Relaxed structures from a DFT study of these cases:
- the reaction Zn(CO)* + CO(g) → Zn(CO)2* at a top Zn atom (originally bonded to 5 F) on ZnF2(110)
- the reaction Zn(CO)2* + 2 F* → Zn vacancy + ZnF2(CO)2(g) at a top Zn atom (originally bonded to 5 F) on ZnF2(110)
- the reaction Zn* + 2 F* → Zn vacancy + ZnF2(g) at a top Zn atom (originally bonded to 5 F) on ZnF2(110)
- the reaction Zn* + 2 F* + 2 CO(g) → Zn vacancy + ZnF2(CO)2(g) at a top Zn atom (originally bonded to 5 F) on ZnF2(110)
- the vacancy left by removing a top Zn atom (originally bonded to 5 F) and 2 F on ZnF2(110)
- the etch reaction ZnF2(s) + 2 CO(g) → ZnF2(CO)2(g) of bulk ZnF2 (P42/mnm)
- a top Zn atom (originally bonded to 5 F) carrying 1 CO on ZnF2(110)
- a top Zn atom (originally bonded to 5 F) carrying 2 CO on ZnF2(110)

They can include metastable forms and reference structures, such as a clean host or a free molecule. Learned potentials proposed many of the starting structures, and made any amorphous part.

A slab (2 C, 96 F, 2 O and 48 Zn atoms), relaxed in r2SCAN+rVV10 with the first 40 atoms held:
148
Lattice="13.2354 0 0 6.6177 12.4841 0 0 0 30" pbc="T T F"
F 0.038 0 6
F 6.654 0 6
F 6.655 3.121 6
F 13.273 3.121 6
F 6.655 6.242 6
F 13.272 6.242 6
F 6.656 9.364 6
F 13.272 9.363 6
F 4.474 1.561 6.997
F 11.092 1.561 6.997
F 4.474 4.682 6.997
F 11.091 4.682 6.997
F 4.474 7.803 6.997
F 11.091 7.803 6.997
F 11.091 10.924 6.997
F 17.709 10.924 6.997
Zn 6.56 1.561 7.133
Zn 13.178 1.561 7.133
Zn 6.56 4.682 7.133
Zn 13.178 4.682 7.133
Zn 6.56 7.803 7.133
Zn 13.178 7.803 7.133
Zn 6.56 10.924 7.133
Zn 13.178 10.924 7.133
F 2.024 1.561 7.246
F 8.642 1.561 7.245
F 8.642 4.682 7.246
F 15.259 4.682 7.246
F 8.642 7.803 7.246
F 15.259 7.803 7.245
F 8.642 10.924 7.246
F 15.259 10.924 7.246
Zn 3.267 0 7.312
Zn 9.885 0 7.311
Zn 3.267 3.121 7.311
Zn 9.884 3.121 7.311
Zn 9.884 6.242 7.312
Zn 16.502 6.242 7.311
Zn 9.884 9.363 7.312
Zn 16.502 9.363 7.311
F 13.088 6.263 8.544
F 6.448 9.371 8.55
F 13.076 12.465 8.541
F 6.454 3.122 8.55
F 13.091 3.116 8.553
F 6.451 6.241 8.551
F 13.084 9.371 8.553
F 19.702 12.473 8.561
F 9.996 0.014 9.269
F 3.387 3.119 9.262
F 9.994 3.177 9.299
F 3.37 6.248 9.268
F 10.038 6.219 9.265
F 10.052 9.336 9.285
F 16.598 9.378 9.267
F 10.032 12.444 9.268
F 1.319 1.542 10.441
F 7.934 1.581 10.414
F 14.556 4.667 10.425
F 7.921 7.817 10.419
Zn 6.615 0.035 10.499
Zn 3.296 1.547 10.541
Zn 6.604 3.132 10.545
F 7.919 4.684 10.515
Zn 13.208 6.218 10.504
Zn 6.621 6.253 10.536
F 14.548 7.821 10.494
Zn 6.62 9.359 10.548
Zn 13.241 9.37 10.531
F 7.949 10.909 10.453
F 14.537 10.918 10.506
Zn 16.549 10.939 10.549
F 5.276 1.56 10.601
Zn 9.926 1.608 10.57
Zn 13.218 3.103 10.555
Zn 3.297 4.679 10.564
F 5.278 7.823 10.637
Zn 9.929 7.755 10.59
Zn 16.541 7.806 10.552
Zn 9.937 10.89 10.581
Zn 6.62 12.468 10.563
F 11.917 1.53 10.66
F 5.276 4.697 10.652
F 11.927 4.662 10.662
F 11.969 7.839 10.749
F 11.941 10.916 10.744
F 18.533 10.909 10.682
Zn 9.918 4.727 10.783
F 9.844 12.479 11.85
F 16.434 12.468 11.846
F 3.223 3.107 11.852
F 9.883 3.062 11.943
F 9.887 6.332 11.878
F 16.439 6.255 11.865
F 9.864 9.349 11.897
F 16.452 9.368 11.856
F 6.761 0.138 12.486
F 6.603 3.077 12.544
F 13.449 6.172 12.487
F 6.609 6.32 12.533
F 13.386 3.063 12.554
F 6.784 9.34 12.568
F 6.768 12.427 12.571
F 13.417 9.392 12.698
F 8.602 4.727 13.699
F 11.216 4.814 13.717
Zn 13.263 7.663 13.739
Zn 13.266 11.084 13.71
Zn 3.302 3.11 13.804
Zn 16.532 6.239 13.815
Zn 9.979 9.266 13.84
Zn 16.588 9.348 13.798
F 11.27 10.978 13.836
Zn 9.955 12.469 13.802
Zn 16.553 12.47 13.797
F 11.218 1.484 13.887
Zn 13.184 4.607 13.947
F 4.541 4.672 13.907
Zn 6.616 4.678 13.859
Zn 13.26 1.512 14.005
F 4.576 1.559 13.972
Zn 9.998 3.132 13.963
F 4.531 7.782 13.978
Zn 6.771 7.773 13.951
Zn 6.694 10.887 13.991
F 17.793 10.91 13.955
F 2.118 1.534 14.094
F 8.715 1.496 14.083
Zn 6.67 1.618 14.055
F 15.32 4.684 14.098
F 15.269 7.845 14.124
F 8.81 10.862 14.131
F 15.289 10.863 14.103
F 8.93 7.657 14.296
F 11.598 8.397 14.425
Zn 9.737 5.753 14.948
F 13.201 3.087 15.128
F 6.6 3.195 15.141
F 6.551 6.221 15.09
F 13.223 6.248 15.061
F 6.655 9.304 15.112
F 6.646 12.426 15.142
F 13.22 12.422 15.074
F 9.959 3.872 15.731
C 11.111 6.662 16.27
C 8.292 5.665 16.68
O 11.579 7.104 17.189
O 7.708 5.361 17.589

A slab (2 C, 96 F, 2 O and 48 Zn atoms), relaxed in r2SCAN+rVV10 with the first 40 atoms held:
148
Lattice="13.2354 0 0 6.6177 12.4841 0 0 0 30" pbc="T T F"
F 0.038 0 6
F 6.654 0 6
F 6.655 3.121 6
F 13.273 3.121 6
F 6.655 6.242 6
F 13.272 6.242 6
F 6.656 9.364 6
F 13.272 9.363 6
F 4.474 1.561 6.997
F 11.092 1.561 6.997
F 4.474 4.682 6.997
F 11.091 4.682 6.997
F 4.474 7.803 6.997
F 11.091 7.803 6.997
F 11.091 10.924 6.997
F 17.709 10.924 6.997
Zn 6.56 1.561 7.133
Zn 13.178 1.561 7.133
Zn 6.56 4.682 7.133
Zn 13.178 4.682 7.133
Zn 6.56 7.803 7.133
Zn 13.178 7.803 7.133
Zn 6.56 10.924 7.133
Zn 13.178 10.924 7.133
F 2.024 1.561 7.246
F 8.642 1.561 7.245
F 8.642 4.682 7.246
F 15.259 4.682 7.246
F 8.642 7.803 7.246
F 15.259 7.803 7.245
F 8.642 10.924 7.246
F 15.259 10.924 7.246
Zn 3.267 0 7.312
Zn 9.885 0 7.311
Zn 3.267 3.121 7.311
Zn 9.884 3.121 7.311
Zn 9.884 6.242 7.312
Zn 16.502 6.242 7.311
Zn 9.884 9.363 7.312
Zn 16.502 9.363 7.311
F 6.449 3.14 8.544
F 13.093 3.124 8.541
F 13.105 6.242 8.549
F 6.44 9.349 8.538
F 6.464 6.241 8.572
F 13.085 9.362 8.551
F 13.098 12.478 8.557
F 19.707 12.481 8.554
F 9.988 0.028 9.266
F 3.409 3.125 9.269
F 9.968 3.194 9.305
F 3.423 6.245 9.266
F 9.97 6.204 9.27
F 9.977 9.312 9.277
F 16.645 9.371 9.27
F 10.002 12.461 9.262
F 7.922 1.54 10.44
F 1.331 1.553 10.419
F 14.567 7.813 10.444
F 7.93 10.937 10.435
Zn 6.605 3.088 10.5
Zn 13.226 3.116 10.513
F 14.571 4.689 10.46
Zn 13.228 6.247 10.538
F 7.869 7.82 10.545
Zn 16.542 7.814 10.55
Zn 6.587 9.4 10.496
Zn 13.214 9.356 10.545
Zn 9.92 10.897 10.549
F 14.547 10.902 10.479
Zn 13.229 0.013 10.569
Zn 3.301 1.543 10.559
F 5.275 1.525 10.588
Zn 9.919 1.613 10.57
F 11.916 1.562 10.635
Zn 3.315 4.677 10.552
F 7.881 4.679 10.611
Zn 6.621 6.245 10.567
Zn 9.911 7.746 10.606
F 11.909 10.917 10.644
Zn 16.528 10.947 10.558
F 18.509 10.955 10.609
Zn 13.229 12.47 10.574
F 5.303 4.7 10.73
F 11.95 4.684 10.679
F 5.295 7.794 10.729
F 11.936 7.795 10.659
Zn 9.928 4.722 10.794
F 9.831 0.007 11.844
F 16.476 6.246 11.847
F 3.273 3.118 11.869
F 9.86 3.065 11.94
F 9.819 6.315 11.876
F 9.883 9.372 11.857
F 16.487 9.36 11.874
F 9.848 12.469 11.858
F 6.579 2.908 12.484
F 13.478 3.045 12.49
F 6.633 9.556 12.489
F 0.109 0.023 12.586
F 13.516 6.303 12.56
F 13.302 9.343 12.569
F 13.316 12.434 12.594
F 6.55 6.276 12.771
F 11.339 4.774 13.511
Zn 6.668 4.481 13.675
Zn 13.329 4.623 13.747
Zn 6.626 8.016 13.718
Zn 9.933 0.047 13.796
Zn 3.371 3.09 13.819
F 8.567 4.62 13.809
Zn 3.333 6.243 13.778
Zn 9.938 9.268 13.804
Zn 16.554 9.381 13.827
Zn 9.932 12.437 13.812
F 11.204 1.565 13.904
Zn 13.234 7.809 13.934
F 17.782 10.955 13.944
F 4.57 1.508 13.966
Zn 13.254 1.576 14.014
Zn 9.978 3.226 13.992
F 4.625 4.709 13.969
F 4.593 7.783 13.985
F 8.534 7.984 14.047
F 11.17 10.855 13.952
Zn 13.249 10.889 14.018
Zn 6.637 10.999 14.045
Zn 6.667 1.483 14.06
F 8.708 1.546 14.13
F 2.126 1.553 14.106
F 15.392 4.677 14.087
F 15.359 7.787 14.134
F 8.706 10.913 14.107
F 15.333 10.927 14.079
F 11.163 7.771 14.248
F 6.511 3.15 15.071
F 13.258 3.2 15.061
Zn 10.884 5.871 15.115
F 12.995 6.149 15.075
F 6.439 9.361 15.094
F 13.218 0.044 15.199
F 13.285 9.306 15.151
F 13.168 12.421 15.197
F 10.368 4.028 15.73
C 8.874 6.26 15.698
O 7.829 6.215 16.111
C 11.646 6.042 17.262
O 12.237 5.864 18.198

A slab (2 C, 96 F, 2 O and 48 Zn atoms), relaxed in r2SCAN+rVV10 with the first 40 atoms held:
148
Lattice="13.2354 0 0 6.6177 12.4841 0 0 0 30" pbc="T T F"
F 0.038 0 6
F 6.654 0 6
F 6.655 3.121 6
F 13.273 3.121 6
F 6.655 6.242 6
F 13.272 6.242 6
F 6.656 9.364 6
F 13.272 9.363 6
F 4.474 1.561 6.997
F 11.092 1.561 6.997
F 4.474 4.682 6.997
F 11.091 4.682 6.997
F 4.474 7.803 6.997
F 11.091 7.803 6.997
F 11.091 10.924 6.997
F 17.709 10.924 6.997
Zn 6.56 1.561 7.133
Zn 13.178 1.561 7.133
Zn 6.56 4.682 7.133
Zn 13.178 4.682 7.133
Zn 6.56 7.803 7.133
Zn 13.178 7.803 7.133
Zn 6.56 10.924 7.133
Zn 13.178 10.924 7.133
F 2.024 1.561 7.246
F 8.642 1.561 7.245
F 8.642 4.682 7.246
F 15.259 4.682 7.246
F 8.642 7.803 7.246
F 15.259 7.803 7.245
F 8.642 10.924 7.246
F 15.259 10.924 7.246
Zn 3.267 0 7.312
Zn 9.885 0 7.311
Zn 3.267 3.121 7.311
Zn 9.884 3.121 7.311
Zn 9.884 6.242 7.312
Zn 16.502 6.242 7.311
Zn 9.884 9.363 7.312
Zn 16.502 9.363 7.311
F 6.45 3.14 8.544
F 13.093 3.124 8.541
F 13.105 6.242 8.549
F 6.44 9.35 8.538
F 6.464 6.241 8.572
F 13.085 9.363 8.551
F 13.098 12.478 8.557
F 19.707 12.481 8.554
F 9.986 0.029 9.266
F 3.408 3.125 9.269
F 9.966 3.194 9.305
F 3.422 6.245 9.266
F 9.968 6.203 9.27
F 9.975 9.312 9.277
F 16.643 9.371 9.27
F 10 12.461 9.262
F 7.921 1.539 10.443
F 1.33 1.553 10.421
F 14.566 7.814 10.444
F 7.928 10.937 10.436
Zn 6.604 3.088 10.5
Zn 13.225 3.116 10.514
F 14.57 4.689 10.459
Zn 13.228 6.247 10.538
F 7.867 7.821 10.546
Zn 16.541 7.814 10.55
Zn 6.585 9.4 10.496
Zn 13.213 9.356 10.545
Zn 9.919 10.898 10.548
F 14.546 10.902 10.481
Zn 13.227 0.013 10.569
Zn 3.3 1.543 10.559
F 5.273 1.524 10.586
Zn 9.918 1.614 10.571
F 11.915 1.562 10.634
Zn 3.314 4.677 10.552
F 7.88 4.679 10.613
Zn 6.621 6.245 10.567
Zn 9.91 7.746 10.605
F 11.908 10.917 10.643
Zn 16.527 10.948 10.558
F 18.508 10.956 10.607
Zn 13.228 12.47 10.574
F 5.302 4.699 10.729
F 11.948 4.685 10.677
F 5.294 7.793 10.728
F 11.935 7.795 10.658
Zn 9.927 4.722 10.797
F 9.832 0.007 11.846
F 16.475 6.247 11.848
F 3.273 3.119 11.869
F 9.863 3.064 11.941
F 9.817 6.316 11.876
F 9.883 9.373 11.855
F 16.487 9.36 11.875
F 9.849 12.469 11.858
F 6.573 2.906 12.483
F 13.474 3.046 12.491
F 6.627 9.557 12.488
F 0.105 0.024 12.586
F 13.516 6.303 12.559
F 13.3 9.344 12.57
F 13.313 12.433 12.595
F 6.549 6.275 12.769
F 11.335 4.78 13.51
Zn 6.665 4.479 13.673
Zn 6.622 8.016 13.716
Zn 9.93 0.048 13.797
Zn 3.368 3.091 13.819
F 8.565 4.616 13.8
Zn 13.324 4.623 13.752
Zn 3.332 6.243 13.779
Zn 9.935 9.271 13.802
Zn 16.553 9.382 13.827
Zn 9.931 12.439 13.812
F 11.202 1.566 13.909
Zn 13.234 7.808 13.932
F 17.779 10.956 13.949
F 4.568 1.51 13.971
Zn 13.252 1.575 14.013
Zn 9.981 3.228 13.996
F 4.623 4.709 13.97
F 4.592 7.783 13.985
F 8.531 7.987 14.042
F 11.167 10.855 13.954
Zn 13.247 10.887 14.018
Zn 6.635 10.999 14.046
Zn 6.665 1.483 14.061
F 8.706 1.548 14.132
F 2.124 1.553 14.104
F 15.39 4.678 14.088
F 15.358 7.789 14.134
F 8.703 10.916 14.105
F 15.329 10.926 14.079
F 11.158 7.77 14.243
F 6.512 3.151 15.071
F 13.257 3.197 15.061
Zn 10.866 5.883 15.108
F 12.998 6.151 15.074
F 6.439 9.36 15.093
F 13.218 0.044 15.2
F 13.278 9.303 15.152
F 13.166 12.42 15.197
F 10.364 4.046 15.73
C 8.839 6.253 15.677
O 7.788 6.205 16.076
C 11.628 6.215 17.223
O 12.227 6.182 18.17

A slab (2 C, 96 F, 2 O and 48 Zn atoms), relaxed in r2SCAN+rVV10 with the first 40 atoms held:
148
Lattice="13.2354 0 0 6.6177 12.4841 0 0 0 30" pbc="T T F"
F 0.038 0 6
F 6.654 0 6
F 6.655 3.121 6
F 13.273 3.121 6
F 6.655 6.242 6
F 13.272 6.242 6
F 6.656 9.364 6
F 13.272 9.363 6
F 4.474 1.561 6.997
F 11.092 1.561 6.997
F 4.474 4.682 6.997
F 11.091 4.682 6.997
F 4.474 7.803 6.997
F 11.091 7.803 6.997
F 11.091 10.924 6.997
F 17.709 10.924 6.997
Zn 6.56 1.561 7.133
Zn 13.178 1.561 7.133
Zn 6.56 4.682 7.133
Zn 13.178 4.682 7.133
Zn 6.56 7.803 7.133
Zn 13.178 7.803 7.133
Zn 6.56 10.924 7.133
Zn 13.178 10.924 7.133
F 2.024 1.561 7.246
F 8.642 1.561 7.245
F 8.642 4.682 7.246
F 15.259 4.682 7.246
F 8.642 7.803 7.246
F 15.259 7.803 7.245
F 8.642 10.924 7.246
F 15.259 10.924 7.246
Zn 3.267 0 7.312
Zn 9.885 0 7.311
Zn 3.267 3.121 7.311
Zn 9.884 3.121 7.311
Zn 9.884 6.242 7.312
Zn 16.502 6.242 7.311
Zn 9.884 9.363 7.312
Zn 16.502 9.363 7.311
F 6.445 3.138 8.545
F 13.087 3.131 8.539
F 13.099 6.23 8.548
F 6.442 9.349 8.543
F 13.082 0.006 8.555
F 6.459 6.241 8.573
F 13.091 9.36 8.556
F 13.09 12.482 8.557
F 10.005 0.033 9.263
F 3.4 3.125 9.269
F 9.997 3.192 9.304
F 3.415 6.241 9.266
F 9.998 6.211 9.268
F 9.977 9.303 9.279
F 16.654 9.367 9.267
F 10.015 12.462 9.261
F 7.928 1.543 10.424
F 1.331 1.556 10.406
F 14.57 7.809 10.43
F 7.93 10.939 10.414
Zn 6.613 3.094 10.506
Zn 13.235 3.106 10.5
Zn 3.318 4.677 10.548
F 14.564 4.691 10.5
Zn 13.219 6.264 10.522
F 7.877 7.806 10.549
Zn 6.598 9.393 10.505
Zn 9.921 10.891 10.547
F 14.554 10.908 10.457
Zn 16.534 10.943 10.55
Zn 13.232 0.006 10.571
Zn 3.307 1.539 10.554
F 5.281 1.535 10.612
Zn 9.921 1.611 10.577
F 7.886 4.685 10.581
Zn 6.619 6.243 10.575
Zn 9.914 7.744 10.645
Zn 16.546 7.814 10.551
Zn 13.223 9.364 10.565
F 18.515 10.953 10.617
Zn 13.233 12.471 10.57
F 11.922 1.569 10.659
F 5.303 4.696 10.728
Zn 9.933 4.723 10.748
F 11.975 4.671 10.743
F 5.298 7.789 10.731
F 11.938 7.809 10.656
F 11.91 10.92 10.65
F 9.832 0.003 11.829
F 16.478 6.242 11.846
F 3.272 3.118 11.863
F 9.817 3.087 11.931
F 9.855 6.273 11.874
F 9.848 9.384 11.857
F 16.487 9.358 11.87
F 9.818 12.476 11.851
F 6.642 2.949 12.493
F 13.528 3.008 12.505
F 6.657 9.548 12.493
F 0.148 0.018 12.586
F 13.497 6.352 12.551
F 13.352 9.357 12.581
F 13.33 12.437 12.581
F 6.574 6.257 12.782
Zn 13.418 4.666 13.572
Zn 6.73 4.494 13.734
F 11.41 4.58 13.72
Zn 6.683 8.012 13.742
Zn 9.964 0.023 13.781
F 11.236 1.536 13.819
Zn 3.428 3.093 13.806
Zn 3.382 6.251 13.774
Zn 9.943 9.265 13.818
Zn 16.549 9.368 13.825
Zn 9.918 12.441 13.804
F 4.574 1.494 13.916
F 11.181 10.897 13.932
F 17.807 10.937 13.932
Zn 6.667 1.464 14.036
Zn 13.254 1.59 14.003
Zn 9.895 3.18 13.962
F 4.649 4.718 13.994
F 15.415 4.664 14.045
F 4.626 7.795 13.977
Zn 13.209 7.816 14.013
Zn 13.255 10.876 14.021
F 8.704 1.499 14.089
F 8.595 4.636 14.06
F 15.378 7.756 14.133
F 8.558 7.966 14.078
F 8.708 10.924 14.131
F 15.358 10.931 14.07
Zn 6.649 11.003 14.052
F 2.127 1.594 14.153
F 11.27 7.948 14.211
F 6.466 3.108 15.07
F 13.229 3.292 15.099
F 13.153 6.056 15.129
F 6.45 9.377 15.106
F 13.221 0.081 15.2
F 13.425 9.332 15.195
F 13.169 12.415 15.192
Zn 11.657 4.796 15.713
F 10.386 3.369 15.867
C 10.212 6.295 16.143
O 9.381 6.949 16.508
C 12.791 4.348 17.482
O 13.51 3.967 18.251

A molecule (2 C, 2 F, 2 O and 1 Zn atoms), relaxed in r2SCAN+rVV10:
7
pbc="F F F"
Zn -0.191 0.77 -0.227
F -0.777 0.511 -1.877
F 0.232 1.697 1.219
C 1.608 -0.495 -0.867
O 2.331 -0.967 -1.583
C -1.334 -0.607 1.199
O -1.869 -0.909 2.137
